Relaxed point defects in Cd2InLiTe4 (I-4)

Each is one defect in a periodic cell, named by the atoms that it adds and removes. Nearby atoms may have rearranged, and its site needn't be the most stable one. Unless it was free, the lattice is the bulk crystal's, which may come from another functional.

Cd in place of one Te atom (Cd13In6Li6Te23, charge -4), relaxed in r2SCAN:
48
Lattice="3.2418 -9.7253 -6.4971 3.2418 9.7253 -6.4971 9.7253 -3.2418 6.4971" pbc="T T T"
Cd 6.412 -3.334 -9.654
Li 9.683 -0.009 -9.682
Cd 6.231 3.23 -9.594
Te 4.87 -5.119 -8.173
Te 8.121 -1.685 -8.184
Te 4.621 1.462 -8.12
In 6.738 -7.135 -6.669
In 12.779 0.044 -6.487
Cd 3.207 -9.563 -6.369
In 6.563 0.041 -6.404
Cd 3.246 3.195 -6.418
Cd 9.573 -3.259 -6.344
Cd 8.828 3.424 -5.851
Te 4.858 -1.924 -4.984
Te 4.932 4.95 -4.892
Te 7.924 -4.935 -4.838
Te 14.552 -4.882 -4.836
Te 11.489 -1.793 -4.822
Te 4.716 -8.113 -4.548
Cd 7.871 1.32 -4.401
Li 6.895 3.74 -3.554
Cd 3.519 -0.021 -3.442
Cd 9.854 0.01 -3.297
Cd 9.485 -6.522 -3.155
Li 12.928 -3.416 -3.208
Li 6.514 -3.241 -3.246
Te 5.662 1.555 -2.474
Te 4.75 -4.711 -1.701
Te 1.649 -1.373 -1.663
Te 11.342 -11.144 -1.618
Te 11.322 -4.966 -1.612
Te 8.303 -1.844 -1.632
Te 8.15 4.982 -1.559
Te 11.481 1.707 -1.547
Te 7.806 -8.065 -1.442
Cd 6.632 0.002 -0.297
Cd 12.942 -6.759 -0.09
In 3.195 -3.08 -0.067
In 9.722 3.235 -0.003
In 9.734 -3.408 0.144
Te 4.873 -1.447 1.542
Te 8.036 1.638 1.607
Te 11.142 -8.08 1.693
Te 11.297 -1.646 1.742
Te 8.055 -4.953 1.751
Cd 6.529 -3.107 3.233
Li 9.679 0.077 3.168
Li 9.753 -6.348 3.372

Cd in place of one Te atom (Cd13In6Li6Te23, charge -1, atomic moments summing to 0.4 μB), relaxed in r2SCAN:
48
Lattice="3.2418 -9.7253 -6.4971 3.2418 9.7253 -6.4971 9.7253 -3.2418 6.4971" pbc="T T T"
Cd 6.477 -0.018 -12.924
Cd 6.565 -3.428 -9.813
Li 9.71 -0.064 -9.754
Cd 6.421 3.252 -9.756
Te 4.663 1.532 -8.379
Te 8.034 -1.62 -8.279
Te 4.826 -4.994 -8.204
In 6.419 0.14 -6.576
In 6.487 -6.51 -6.523
Cd 9.63 -3.143 -6.538
In 12.873 0.002 -6.483
Cd 3.354 3.139 -6.487
In 6.527 6.436 -6.489
Cd 8.254 1.476 -5.083
Te 8.032 -4.839 -4.871
Te 4.86 -1.7 -4.95
Te 4.931 -8.118 -4.817
Te 11.155 -1.456 -4.821
Te 5.12 4.645 -4.815
Te 14.566 -4.858 -4.733
Li 12.751 -3.21 -3.43
Cd 9.688 -6.49 -3.265
Li 6.473 -3.156 -3.311
Cd 3.285 -0.095 -3.274
Cd 9.757 6.471 -3.214
Li 6.725 3.129 -3.089
Cd 9.627 0.419 -3.002
Te 8.034 -8.145 -1.681
Te 4.894 -4.774 -1.733
Te 11.344 -4.806 -1.699
Te 8.155 -1.657 -1.665
Te 4.915 1.629 -1.674
Te 11.344 -11.295 -1.583
Te 1.617 -1.677 -1.588
Te 8.117 4.845 -1.558
Te 11.536 1.771 -1.47
Cd 12.936 -6.522 -0.067
Cd 6.505 -6.364 0.05
In 9.774 -3.213 0.016
Cd 6.518 -0.048 -0.013
In 9.77 3.274 0.082
Te 11.254 -8.077 1.613
Te 8.244 -4.839 1.703
Te 4.844 -1.626 1.666
Te 11.346 -1.599 1.697
Te 8.157 1.59 1.665
Li 9.684 -0.065 3.244
Li 9.777 -6.466 3.274

In in place of one Te atom (Cd12In7Li6Te23, charge +1), relaxed in r2SCAN:
48
Lattice="3.2418 -9.7253 -6.4971 3.2418 9.7253 -6.4971 9.7253 -3.2418 6.4971" pbc="T T T"
Cd 6.478 -0.011 -12.924
Cd 6.37 -3.347 -9.871
Li 9.721 -0.026 -9.719
Cd 6.488 3.172 -9.686
Te 7.994 -1.644 -8.36
Te 4.785 -4.976 -8.192
Te 4.809 1.443 -8.22
Cd 9.509 -3.329 -6.722
In 6.433 -6.507 -6.515
Cd 3.377 3.156 -6.534
In 6.478 -0.118 -6.424
In 8.828 1.152 -5.452
Te 10.944 -1.303 -5.094
Te 8.001 -4.832 -4.883
Te 4.956 4.803 -4.883
Te 4.937 -8.148 -4.809
Te 14.436 -4.787 -4.812
Te 4.812 -1.736 -4.824
Li 12.743 -3.06 -3.422
Cd 9.751 -6.397 -3.326
Li 6.403 -3.303 -3.276
Cd 3.193 -0.04 -3.264
Li 6.312 3.402 -3.054
Cd 10.075 -0.263 -2.62
Te 8.099 -8.066 -1.729
Te 11.371 -4.743 -1.7
Te 4.855 1.634 -1.664
Te 8.121 4.805 -1.681
Te 11.347 -11.273 -1.563
Te 4.911 -4.873 -1.574
Te 1.584 -1.677 -1.602
Te 8.008 -1.735 -1.607
Te 11.491 1.786 -1.561
Cd 12.938 -6.502 -0.064
In 9.746 -9.578 -0.029
In 3.277 -3.226 0.007
In 9.813 -3.199 0.038
Cd 6.455 0.035 0.043
In 9.698 3.262 0.049
Cd 6.765 -6.238 0.108
Te 11.337 -8.087 1.695
Te 4.809 -1.578 1.68
Te 11.341 -1.523 1.663
Te 8.16 1.589 1.671
Te 8.319 -4.73 1.816
Li 9.82 -6.478 3.237
Cd 6.481 -3.149 3.288
Li 9.675 -0.055 3.259

In in place of one Te atom (Cd12In7Li6Te23, charge +3), relaxed in r2SCAN:
48
Lattice="3.2418 -9.7253 -6.4971 3.2418 9.7253 -6.4971 9.7253 -3.2418 6.4971" pbc="T T T"
Cd 6.405 -3.37 -9.904
Te 4.728 1.678 -8.258
Te 8.075 -1.594 -8.221
Te 4.844 -4.907 -8.141
In 5.931 -0.376 -6.93
In 6.482 -6.504 -6.524
Cd 9.586 -3.403 -6.527
Cd 16.173 -3.247 -6.479
Cd 3.277 3.271 -6.358
In 9.036 0.651 -6.076
Te 11.125 -1.434 -4.985
Te 4.94 -8.163 -4.87
Te 7.965 -4.857 -4.792
Te 14.492 -4.776 -4.772
Te 4.832 -1.64 -4.791
Te 5.046 4.811 -4.809
Li 6.478 -9.682 -3.282
Cd 3.329 -6.51 -3.327
Cd 9.783 -6.384 -3.308
Li 6.487 -3.19 -3.281
Li 12.782 -3.158 -3.331
Cd 3.167 0.046 -3.172
Li 12.997 3.213 -3.217
Cd 9.668 6.567 -3.185
Li 6.481 3.277 -3.102
Cd 10.104 -0.321 -2.577
Te 4.816 -4.708 -1.714
Te 4.91 1.655 -1.654
Te 11.352 -11.263 -1.615
Te 8.067 -8.117 -1.616
Te 11.343 -4.762 -1.604
Te 1.55 -1.676 -1.635
Te 8.1 4.814 -1.62
Te 8.023 -1.745 -1.529
Te 11.443 1.786 -1.507
Cd 6.855 -5.903 -0.323
In 9.822 -9.65 0.031
Cd 12.923 -6.523 -0.016
In 3.228 -3.152 0.029
In 9.758 -3.242 0.147
Cd 6.462 0.049 0.075
In 9.682 3.282 0.115
Te 11.313 -8.058 1.728
Te 4.793 -1.561 1.7
Te 11.284 -1.532 1.732
Te 8.155 1.592 1.728
Te 8.177 -4.847 1.832
Li 9.706 0.023 3.323

In in place of one Te atom (Cd12In7Li6Te23, charge -1), relaxed in r2SCAN:
48
Lattice="3.2418 -9.7253 -6.4971 3.2418 9.7253 -6.4971 9.7253 -3.2418 6.4971" pbc="T T T"
Cd 6.572 -3.371 -9.811
Cd 6.419 3.257 -9.751
Li 9.702 -0.023 -9.735
Te 4.779 1.493 -8.296
Te 4.861 -4.995 -8.216
Te 8.085 -1.625 -8.248
In 6.495 -6.522 -6.515
Cd 9.733 -3.159 -6.54
Cd 16.182 -3.227 -6.458
In 12.846 0.043 -6.514
In 6.524 0.081 -6.485
Cd 3.367 3.133 -6.511
In 8.369 1.579 -5.039
Te 8.084 -4.846 -4.908
Te 4.874 -1.702 -4.943
Te 5.099 4.691 -4.85
Te 4.913 -8.114 -4.826
Te 11.107 -1.361 -4.82
Te 14.562 -4.832 -4.746
Li 6.534 -3.164 -3.385
Li 12.783 -3.116 -3.428
Cd 9.758 -6.46 -3.282
Cd 3.257 -0.13 -3.273
Li 12.963 3.193 -3.238
Li 6.51 3.27 -2.946
Cd 9.329 0.33 -2.849
Te 8.071 -8.097 -1.755
Te 4.87 -4.678 -1.832
Te 11.405 -4.778 -1.707
Te 11.322 -11.276 -1.607
Te 1.556 -1.695 -1.612
Te 4.892 1.566 -1.637
Te 8.184 4.827 -1.574
Te 8.07 -1.799 -1.535
Te 11.471 1.655 -1.527
Cd 12.965 -6.533 -0.082
Cd 6.396 -6.341 -0.09
In 3.283 -3.255 -0.029
In 9.821 -3.277 0.07
Cd 6.504 -0.067 0.073
In 9.828 3.238 0.07
Te 11.263 -8.079 1.592
Te 8.218 -4.914 1.648
Te 4.797 -1.641 1.707
Te 11.371 -1.603 1.7
Te 8.2 1.584 1.664
Cd 6.558 -3.276 3.226
Li 9.707 -0.072 3.248

In in place of one Te atom (Cd12In7Li6Te23, charge +2, atomic moments summing to 0.5 μB), relaxed in r2SCAN:
48
Lattice="3.2418 -9.7253 -6.4971 3.2418 9.7253 -6.4971 9.7253 -3.2418 6.4971" pbc="T T T"
Cd 6.476 -0.009 -12.943
Cd 6.373 -3.314 -9.858
Cd 6.5 3.179 -9.749
Te 8.06 -1.621 -8.309
Te 4.808 -4.946 -8.178
Te 4.767 1.544 -8.214
Cd 9.549 -3.355 -6.64
In 6.333 -0.141 -6.588
In 6.446 -6.504 -6.521
Cd 3.315 3.211 -6.446
In 8.988 0.928 -5.793
Te 11.019 -1.33 -5.049
Te 7.981 -4.834 -4.853
Te 4.939 -8.151 -4.825
Te 14.45 -4.767 -4.797
Te 4.849 -1.681 -4.811
Te 4.963 4.823 -4.835
Li 12.761 -3.122 -3.359
Li 6.49 -9.731 -3.258
Cd 9.766 -6.383 -3.343
Li 6.427 -3.273 -3.269
Cd 3.188 -0.012 -3.234
Li 6.348 3.383 -3.046
Cd 10.076 -0.312 -2.571
Te 8.104 -8.099 -1.706
Te 11.35 -4.76 -1.657
Te 4.866 1.641 -1.658
Te 11.363 -11.27 -1.587
Te 4.842 -4.812 -1.63
Te 8 -1.765 -1.563
Te 1.57 -1.677 -1.62
Te 8.117 4.813 -1.649
Te 11.459 1.78 -1.543
Cd 12.962 -6.488 -0.053
Cd 6.763 -6.124 -0.112
In 9.803 -9.596 -0.012
In 3.237 -3.195 0.031
Cd 6.452 0.039 0.046
In 9.767 -3.251 0.092
In 9.692 3.27 0.08
Te 11.347 -8.055 1.7
Te 4.81 -1.578 1.683
Te 11.299 -1.552 1.689
Te 8.155 1.585 1.688
Te 8.228 -4.827 1.823
Li 9.799 -6.504 3.26
Cd 6.464 -3.154 3.301
Li 9.688 -0.024 3.273

In in place of one Cd atom (Cd11In7Li6Te24, charge +1), relaxed in r2SCAN:
48
Lattice="3.2418 -9.7253 -6.4971 3.2418 9.7253 -6.4971 9.7253 -3.2418 6.4971" pbc="T T T"
Cd 6.482 -3.248 -9.745
In 6.483 3.239 -9.739
Te 4.831 -4.93 -8.164
Te 8.141 -1.571 -8.172
Te 4.853 1.577 -8.169
In 6.513 -6.432 -6.508
Cd 9.731 -3.253 -6.504
Cd 3.285 -3.218 -6.519
In 12.948 -0.056 -6.515
In 6.538 -0.018 -6.493
Cd 9.755 3.2 -6.48
In 6.44 6.503 -6.478
Te 4.898 -8.105 -4.832
Te 14.527 -4.851 -4.83
Te 8.058 -4.831 -4.819
Te 11.392 -1.651 -4.827
Te 4.917 -1.618 -4.845
Te 8.046 1.652 -4.831
Te 4.917 4.825 -4.832
Cd 9.752 -6.483 -3.255
Li 12.959 -3.251 -3.274
Li 6.474 -3.232 -3.281
Li 6.495 -9.726 -3.249
Cd 3.237 0.022 -3.244
Cd 9.706 -0.009 -3.238
Li 6.473 3.231 -3.237
Li 12.963 3.238 -3.238
Cd 9.716 6.466 -3.247
Te 11.376 -11.293 -1.678
Te 8.104 -8.167 -1.662
Te 4.867 -4.825 -1.666
Te 1.59 -1.667 -1.662
Te 8.061 -1.699 -1.665
Te 11.357 1.684 -1.676
Te 8.073 4.793 -1.663
Te 11.381 -4.802 -1.648
Te 4.878 1.677 -1.637
In 9.721 -3.24 -0.007
Cd 6.497 0 0
Cd 12.936 0.045 0.003
In 9.718 3.24 -0.004
Cd 12.918 6.458 -0.012
Te 4.808 -1.605 1.647
Te 11.299 -1.597 1.641
Te 11.318 -8.105 1.663
Te 8.163 -4.894 1.652
Te 8.169 1.591 1.659
Li 9.733 -0.008 3.226

In in place of one Cd atom (Cd11In7Li6Te24, charge -1), relaxed in r2SCAN:
48
Lattice="3.2418 -9.7253 -6.4971 3.2418 9.7253 -6.4971 9.7253 -3.2418 6.4971" pbc="T T T"
Cd 6.522 -3.296 -9.725
Te 8.168 -1.551 -8.202
Te 4.861 1.578 -8.163
Te 4.89 -4.952 -8.098
Cd 3.255 -3.257 -6.5
Cd 9.742 -3.231 -6.529
In 6.519 -0.01 -6.531
In 6.496 -6.527 -6.426
Cd 9.718 3.261 -6.416
Te 4.914 -8.182 -4.861
Te 4.975 -1.656 -4.873
Te 11.407 -1.6 -4.879
Te 4.934 4.805 -4.859
Te 8.102 -4.818 -4.844
Te 8.039 1.629 -4.807
Te 14.294 -5.049 -4.549
Li 6.51 -9.689 -3.265
Cd 3.295 -6.51 -3.289
Li 6.519 -3.248 -3.262
Cd 3.313 -0.013 -3.272
Cd 9.748 -6.472 -3.24
Li 12.915 -3.172 -3.21
Cd 9.746 -0.001 -3.225
Li 6.5 3.261 -3.229
Te 11.215 -10.975 -1.85
Te 1.768 -1.805 -1.774
Te 8.011 -8.059 -1.653
Te 4.972 -4.87 -1.686
Te 4.908 1.693 -1.652
Te 8.118 4.829 -1.667
Te 11.381 -4.792 -1.636
Te 8.093 -1.694 -1.647
Te 11.362 1.7 -1.629
In 12.689 6.335 -0.159
In 3.292 -3.333 -0.072
In 9.675 -9.609 -0.036
In 9.715 -3.276 0.029
Cd 6.435 -0.052 -0.011
Cd 12.951 -0.019 -0.001
In 9.651 3.198 0.056
Te 4.737 -1.622 1.615
Te 11.297 -8.076 1.67
Te 8.147 -4.863 1.74
Te 11.302 -1.62 1.674
Te 8.09 1.532 1.658
Cd 6.461 -3.14 3.245
Li 9.8 0.082 3.199
Li 9.749 -6.491 3.255

Cd in place of one Li atom (Cd33In16Li15Te64, charge +1), relaxed in r2SCAN:
128
Lattice="12.9671 12.9671 0 -12.9671 12.9671 0 0 12.9671 12.9941" pbc="T T T"
Cd -6.473 6.474 -0.001
Cd 6.462 6.49 0.009
In -9.725 9.728 0
In -3.233 9.704 -0.001
In 3.257 9.702 0.012
In 9.718 9.733 0.011
Cd 0.042 12.913 0.037
Cd 6.497 12.948 0.01
Cd -6.503 12.961 -0.001
In -3.279 16.246 0.036
In 3.283 16.162 0.034
Cd -0.05 19.494 0.039
Te -1.688 4.892 1.661
Te -4.812 8.079 1.661
Te 1.668 8.076 1.657
Te -8.172 11.372 1.671
Te -1.693 11.368 1.668
Te 4.797 11.375 1.664
Te -11.29 14.557 1.651
Te -4.817 14.558 1.659
Te 1.664 14.566 1.669
Te 8.157 14.566 1.657
Te -8.171 17.852 1.663
Te -1.683 17.858 1.68
Te 4.802 17.859 1.668
Te -4.813 21.045 1.656
Te 1.677 21.051 1.662
Te -1.682 24.344 1.665
Cd 0.004 3.243 3.215
Li -3.239 6.494 3.246
Li 3.251 6.502 3.239
Cd 0.006 9.729 3.246
Cd 6.483 9.727 3.246
Li -9.725 12.982 3.248
Li 9.721 12.976 3.241
Cd -0.005 22.694 3.25
Cd -6.482 9.726 3.25
Li -3.238 12.981 3.251
Li 3.246 12.976 3.253
Cd -6.485 16.215 3.25
Cd -0.001 16.212 3.282
Cd 6.49 16.206 3.252
Li -3.246 19.471 3.257
Li 3.244 19.465 3.254
Te -1.639 8.048 4.839
Te -4.825 11.404 4.828
Te 1.652 11.408 4.829
Te -8.113 14.524 4.841
Te -1.642 14.528 4.847
Te 4.84 14.537 4.838
Te -11.308 17.883 4.815
Te -4.826 17.885 4.831
Te 1.658 17.895 4.836
Te 8.139 17.894 4.831
Te -8.122 21.016 4.84
Te -1.634 21.013 4.843
Te 4.85 21.013 4.842
Te -4.829 24.372 4.83
Te 1.66 24.369 4.83
Te -1.635 27.504 4.827
In 0.049 6.507 6.463
Cd -3.239 9.728 6.498
Cd 3.25 9.734 6.484
In 6.468 12.945 6.482
In -6.463 12.96 6.5
In 0.007 12.962 6.5
Cd -3.241 16.204 6.502
Cd 3.234 16.201 6.5
Cd 9.678 16.154 6.462
Cd -9.672 16.251 6.46
In 0.002 19.44 6.503
In 6.481 19.437 6.501
In -6.462 19.457 6.484
Cd -3.259 22.668 6.484
Cd 3.238 22.672 6.499
In -0.037 25.888 6.465
Te 4.921 24.282 8.143
Te 1.629 27.526 8.106
Te -1.622 30.818 8.108
Te -1.57 11.326 8.154
Te -4.923 14.617 8.165
Te 1.554 14.618 8.162
Te -8.03 17.811 8.153
Te -1.569 17.802 8.156
Te 4.909 17.804 8.155
Te -11.41 21.115 8.159
Te -4.927 21.098 8.168
Te 1.556 21.096 8.162
Te 8.043 21.099 8.153
Te -8.057 24.288 8.158
Te -1.574 24.271 8.154
Te -4.95 27.577 8.156
Li 0.001 9.755 9.745
Cd -3.235 12.973 9.748
Cd 3.238 12.974 9.743
Li -6.465 16.225 9.747
Li 0.002 16.222 9.746
Li 6.47 16.22 9.743
Cd -3.237 19.448 9.745
Cd 3.238 19.449 9.747
Cd -9.681 19.496 9.694
Li -6.485 22.705 9.746
Li 0.003 22.691 9.747
Li 6.489 22.703 9.744
Cd -3.296 25.89 9.693
Cd 9.695 19.493 9.794
Cd 3.289 25.886 9.798
Cd 0.008 29.169 9.752
Te -1.584 14.649 11.328
Te -4.874 17.773 11.341
Te 1.603 17.772 11.337
Te -8.067 21.133 11.339
Te -1.584 21.127 11.328
Te 4.895 21.132 11.322
Te 1.606 24.237 11.342
Te -11.363 24.261 11.337
Te 8.088 24.258 11.334
Te -8.073 27.614 11.327
Te 4.914 27.615 11.329
Te -4.898 30.745 11.336
Te -1.587 34.12 11.331
Te -4.887 24.251 11.352
Te -1.65 27.549 11.384
Te 1.654 30.805 11.388
In -3.234 16.198 12.992
Cd -0.001 19.439 12.99
Cd 12.963 25.93 12.988
In -9.723 29.169 12.989

Li in place of one Cd atom (Cd31In16Li17Te64, charge -1), relaxed in r2SCAN:
128
Lattice="12.9671 12.9671 0 -12.9671 12.9671 0 0 12.9671 12.9941" pbc="T T T"
Cd -0.007 6.452 -0.001
In 3.25 9.719 0.002
In -9.751 16.16 0.04
In -3.244 16.201 0.002
Cd -6.489 19.445 0.004
Cd -0.004 19.471 0.001
In -3.211 22.729 0.043
Te -11.328 14.513 1.609
Te 8.169 14.577 1.643
Te -4.815 21.05 1.646
Te -1.649 24.389 1.615
Te -1.691 4.88 1.664
Te -4.813 8.08 1.656
Te 1.668 8.08 1.65
Te -8.185 11.363 1.651
Te -1.689 11.37 1.661
Te 4.802 11.379 1.66
Te -4.821 14.56 1.651
Te 1.668 14.567 1.654
Te -8.172 17.857 1.654
Te -1.687 17.859 1.66
Te 4.794 17.858 1.664
Te 1.673 21.056 1.657
Li -3.235 6.493 3.242
Li 3.244 6.494 3.246
Cd -6.495 9.737 3.232
Cd 6.491 9.726 3.242
Li -9.743 13.01 3.214
Li -3.244 12.981 3.249
Li 9.745 12.954 3.215
Cd -12.918 16.177 3.192
Cd -6.493 16.217 3.24
Cd 6.494 16.203 3.233
Li -3.246 19.472 3.245
Li 3.235 19.471 3.243
Cd -0.049 22.727 3.193
Cd 0.001 9.725 3.251
Li 3.242 12.981 3.251
Cd -0.005 16.214 3.252
Te -1.64 8.05 4.846
Te -4.832 11.402 4.83
Te 1.65 11.407 4.837
Te -8.126 14.53 4.834
Te -1.637 14.53 4.847
Te 4.847 14.537 4.84
Te -11.319 17.884 4.823
Te -4.831 17.889 4.83
Te 1.654 17.889 4.834
Te 8.138 17.888 4.828
Te -8.124 21.021 4.841
Te -1.634 21.023 4.833
Te 4.846 21.017 4.839
Te -4.83 24.381 4.824
Te 1.649 24.368 4.809
Te -1.633 27.507 4.821
In -6.479 12.967 6.493
In 0.001 12.958 6.518
Cd -9.732 16.203 6.486
Cd -3.249 16.202 6.502
Cd 3.228 16.191 6.504
In -12.958 19.436 6.493
In -6.482 19.444 6.494
In -0.005 19.449 6.492
In 6.487 19.441 6.495
Cd -9.73 22.687 6.505
Cd -3.246 22.688 6.484
Cd 3.226 22.696 6.482
Cd 9.729 22.696 6.508
In -6.486 25.919 6.497
In 0.003 25.927 6.469
Cd -3.237 29.158 6.484
Te -8.058 17.805 8.149
Te -1.569 24.294 8.142
Te 4.911 24.289 8.147
Te -1.578 30.774 8.15
Te -1.581 11.329 8.17
Te -4.93 14.611 8.162
Te 1.559 14.609 8.175
Te -1.57 17.808 8.152
Te 4.909 17.806 8.151
Te -11.419 21.097 8.162
Te -4.929 21.103 8.156
Te 1.558 21.098 8.157
Te 8.037 21.098 8.162
Te -8.063 24.296 8.158
Te -4.931 27.584 8.157
Te 1.55 27.58 8.151
Li -6.479 16.228 9.746
Li 6.475 16.216 9.749
Cd -3.248 19.449 9.745
Cd -9.723 19.46 9.748
Li -6.491 22.705 9.744
Li 0 22.708 9.74
Li 6.49 22.715 9.749
Cd -3.246 25.934 9.738
Cd 3.244 25.942 9.738
Li -0.001 29.192 9.74
Cd -3.216 13.019 9.794
Li -0.029 16.208 9.764
Cd 3.232 19.445 9.755
Li -12.942 22.719 9.768
Cd -9.766 25.885 9.798
Cd -3.236 32.429 9.757
Te -4.881 17.779 11.343
Te 1.61 17.764 11.344
Te -8.074 21.131 11.333
Te -1.586 21.129 11.328
Te 4.895 21.133 11.324
Te -4.884 24.261 11.339
Te 1.606 24.26 11.337
Te 8.097 24.255 11.337
Te -8.088 27.618 11.322
Te -1.591 27.615 11.327
Te 4.897 27.615 11.33
Te -4.883 30.739 11.336
Te 1.597 30.746 11.339
Te -1.6 34.109 11.335
Te -1.544 14.619 11.361
Te -11.421 24.287 11.382
In -3.195 16.18 12.946
In -9.769 22.71 12.947
Li -0.008 12.973 12.983
In -3.241 22.681 12.987
Cd -6.519 25.932 12.987
Cd -0.005 25.927 12.992
Cd 6.507 25.928 12.99
In 3.244 29.174 12.989
Cd 6.477 32.413 12.985

One Li vacancy (Cd32In16Li15Te64, charge -1), relaxed in r2SCAN:
127
Lattice="12.9671 12.9671 0 -12.9671 12.9671 0 0 12.9671 12.9941" pbc="T T T"
Cd -0.005 6.483 0.006
In -3.241 9.731 0.001
Cd -6.475 12.957 0.001
In -9.721 16.2 0.005
In 9.727 16.204 0.005
In 3.243 22.671 0
Cd -0.004 25.924 0.008
Te -4.817 8.081 1.648
Te -1.674 11.391 1.644
Te 1.676 14.562 1.63
Te -1.691 17.855 1.642
Te 1.656 21.031 1.637
Te -1.682 4.886 1.67
Te 1.674 8.09 1.652
Te -8.173 11.371 1.659
Te 4.799 11.373 1.664
Te -11.302 14.569 1.662
Te -4.812 14.571 1.651
Te 8.153 14.559 1.655
Te -8.169 17.862 1.663
Te 4.792 17.85 1.659
Te -4.815 21.049 1.656
Te -1.691 24.332 1.664
Cd -6.486 9.727 3.247
Cd -0.007 9.732 3.243
Cd 6.485 9.729 3.247
Li -3.244 12.981 3.242
Li 3.237 12.991 3.236
Cd 0.002 16.21 3.207
Cd 6.487 16.216 3.248
Li -3.234 19.458 3.237
Li 3.243 19.466 3.241
Cd 0.007 22.69 3.245
Li -3.245 6.499 3.25
Li 3.234 6.495 3.257
Li -9.723 12.982 3.255
Li 9.736 12.987 3.259
Cd -6.49 16.205 3.252
Cd -0.002 29.177 3.286
Te -1.638 8.049 4.841
Te -4.834 11.407 4.834
Te 1.656 11.407 4.829
Te -1.635 14.54 4.833
Te 4.853 14.529 4.841
Te -11.315 17.895 4.849
Te -4.837 17.897 4.83
Te 1.65 17.884 4.822
Te 8.154 17.875 4.844
Te -8.121 21.02 4.84
Te -1.642 21.019 4.843
Te 4.849 21.013 4.847
Te -4.829 24.373 4.83
Te 1.65 24.374 4.836
Te -8.141 14.549 4.862
Te -1.636 27.491 4.863
In 0 12.96 6.489
Cd -3.252 16.204 6.487
Cd 3.243 16.203 6.487
In -6.501 19.432 6.507
In 0.007 19.445 6.49
In 6.502 19.439 6.494
Cd -9.741 22.673 6.504
Cd -3.234 22.703 6.509
Cd 3.243 22.697 6.495
Cd 9.715 22.674 6.495
In -6.46 25.939 6.507
In 6.472 25.927 6.493
In 0.05 25.965 6.541
In -0.045 32.372 6.532
Cd 3.158 29.119 6.563
Cd -3.174 29.217 6.556
Te -1.575 11.323 8.149
Te -1.574 17.81 8.148
Te 4.913 17.806 8.149
Te -8.053 24.291 8.144
Te -4.932 14.616 8.157
Te 1.557 14.615 8.157
Te -8.082 17.805 8.157
Te -11.417 21.087 8.158
Te -4.933 21.1 8.153
Te 1.555 21.102 8.159
Te 8.053 21.078 8.171
Te -1.572 24.305 8.154
Te 4.899 24.306 8.164
Te -4.907 27.586 8.165
Te 1.42 27.679 8.272
Te -1.444 30.674 8.25
Li 0 9.73 9.744
Li -6.498 16.226 9.743
Li 0 16.225 9.744
Li 6.498 16.226 9.745
Cd -3.247 19.461 9.744
Cd 3.248 19.459 9.744
Li -6.485 22.708 9.749
Li 0 22.723 9.745
Li 6.487 22.706 9.739
Cd -9.72 25.933 9.745
Cd 9.718 25.935 9.745
Cd 3.187 26.003 9.688
Cd -3.184 32.351 9.688
Cd -3.175 25.996 9.8
Cd 3.17 32.366 9.799
Te -1.484 27.747 11.217
Te 1.507 30.61 11.234
Te -1.589 14.647 11.331
Te -4.881 17.776 11.339
Te 1.605 17.778 11.341
Te -8.092 21.119 11.314
Te -1.589 21.136 11.33
Te 4.897 21.135 11.333
Te -11.363 24.259 11.341
Te -4.863 24.273 11.325
Te 1.602 24.282 11.333
Te 8.09 24.253 11.346
Te -8.068 27.616 11.33
Te 4.885 27.614 11.326
Te -4.863 30.74 11.339
Te -1.584 34.075 11.32
Cd -0.057 26 12.925
In -3.196 29.121 12.95
In 3.207 29.21 12.949
Cd 0.047 32.337 12.929
In 3.234 22.705 12.98
Cd 6.466 25.936 12.982
Cd -6.471 32.4 12.981
Cd 6.462 32.413 12.991
In -3.224 35.631 12.982
